Relaxed surfaces of Cu2CdSnSe4 (I-42m)

Miller indices refer to the conventional cell with roughly a = 5.8 Å, c = 11.4 Å. A slab's termination, or an adsorbate's site, needn't be the most stable one. Unless it was free, the lattice is the bulk crystal's, which may come from another functional.

A (001) slab with O added as an adsorbate (Cd2Cu4OSe8Sn2), relaxed in RPBE with the first 11 atoms held:
17
Lattice="5.9958 0 0 0 5.9958 0 0 0 26.139" pbc="T T F"
Cu 0 2.998 7.115
Se 1.671 1.456 7.218
Se 4.325 4.539 7.218
Cd 0 0 8.835
Sn 2.998 2.998 8.897
Se 4.465 1.531 10.531
Se 1.531 4.465 10.531
Cu 2.998 0 11.823
Cu 0 2.998 11.816
Se 1.467 1.467 13.108
Se 4.529 4.528 13.108
Sn 5.944 0.03 14.683
Cd 3.194 2.888 14.885
O 0.642 4.331 15.545
Se 4.877 1.464 16.546
Cu 3.327 5.807 16.763
Se 1.852 4.097 16.949

A (001) slab with O added as an adsorbate (Cd2Cu4OSe8Sn2), relaxed in RPBE with the first 11 atoms held:
17
Lattice="5.9958 0 0 0 5.9958 0 0 0 26.139" pbc="T T F"
Cu 0 2.998 7.115
Se 1.671 1.456 7.218
Se 4.325 4.539 7.218
Cd 0 0 8.835
Sn 2.998 2.998 8.897
Se 4.465 1.531 10.531
Se 1.531 4.465 10.531
Cu 2.998 0 11.823
Cu 0 2.998 11.816
Se 1.467 1.467 13.108
Se 4.529 4.528 13.108
Sn 5.968 0.037 14.747
Cd 2.987 3.025 14.8
Se 1.083 4.249 16.334
Se 4.795 1.76 16.535
Cu 2.596 5.675 17.135
O 3.926 0.794 17.741

A (001) slab with CO added as an adsorbate (CCd2Cu4OSe8Sn2), relaxed in RPBE with the first 11 atoms held:
18
Lattice="5.9958 0 0 0 5.9958 0 0 0 26.139" pbc="T T F"
Cu 0 2.998 7.115
Se 1.671 1.456 7.218
Se 4.325 4.539 7.218
Cd 0 0 8.835
Sn 2.998 2.998 8.897
Se 4.465 1.531 10.531
Se 1.531 4.465 10.531
Cu 2.998 0 11.823
Cu 0 2.998 11.816
Se 1.467 1.467 13.108
Se 4.529 4.528 13.108
Sn 0.012 5.995 14.731
Cd 2.993 2.984 14.787
Se 4.578 1.456 16.376
Se 1.379 4.497 16.396
Cu 3.265 5.65 17.31
C 3.842 5.033 18.959
O 4.201 4.678 19.991

A (001) slab with N added as an adsorbate (Cd2Cu4NSe8Sn2), relaxed in RPBE with the first 11 atoms held:
17
Lattice="5.9958 0 0 0 5.9958 0 0 0 26.139" pbc="T T F"
Cu 0 2.998 7.115
Se 1.671 1.456 7.218
Se 4.325 4.539 7.218
Cd 0 0 8.835
Sn 2.998 2.998 8.897
Se 4.465 1.531 10.531
Se 1.531 4.465 10.531
Cu 2.998 0 11.823
Cu 0 2.998 11.816
Se 1.467 1.467 13.108
Se 4.529 4.528 13.108
N 1.151 0.811 14.805
Cd 2.889 3.13 14.858
Sn 5.486 5.677 15.289
Cu 2.378 0.038 16.186
Se 4.156 1.44 16.687
Se 1.086 4.141 16.707

A (001) slab with N added as an adsorbate (Cd2Cu4NSe8Sn2), relaxed in RPBE with the first 11 atoms held:
17
Lattice="5.9958 0 0 0 5.9958 0 0 0 26.139" pbc="T T F"
Cu 0 2.998 7.115
Se 1.671 1.456 7.218
Se 4.325 4.539 7.218
Cd 0 0 8.835
Sn 2.998 2.998 8.897
Se 4.465 1.531 10.531
Se 1.531 4.465 10.531
Cu 2.998 0 11.823
Cu 0 2.998 11.816
Se 1.467 1.467 13.108
Se 4.529 4.528 13.108
Cd 2.784 3.227 14.693
Sn 5.783 0.221 14.791
Se 0.932 4.313 16.327
Se 4.451 1.927 16.754
Cu 2.297 5.753 17.412
N 3.411 1.094 17.841
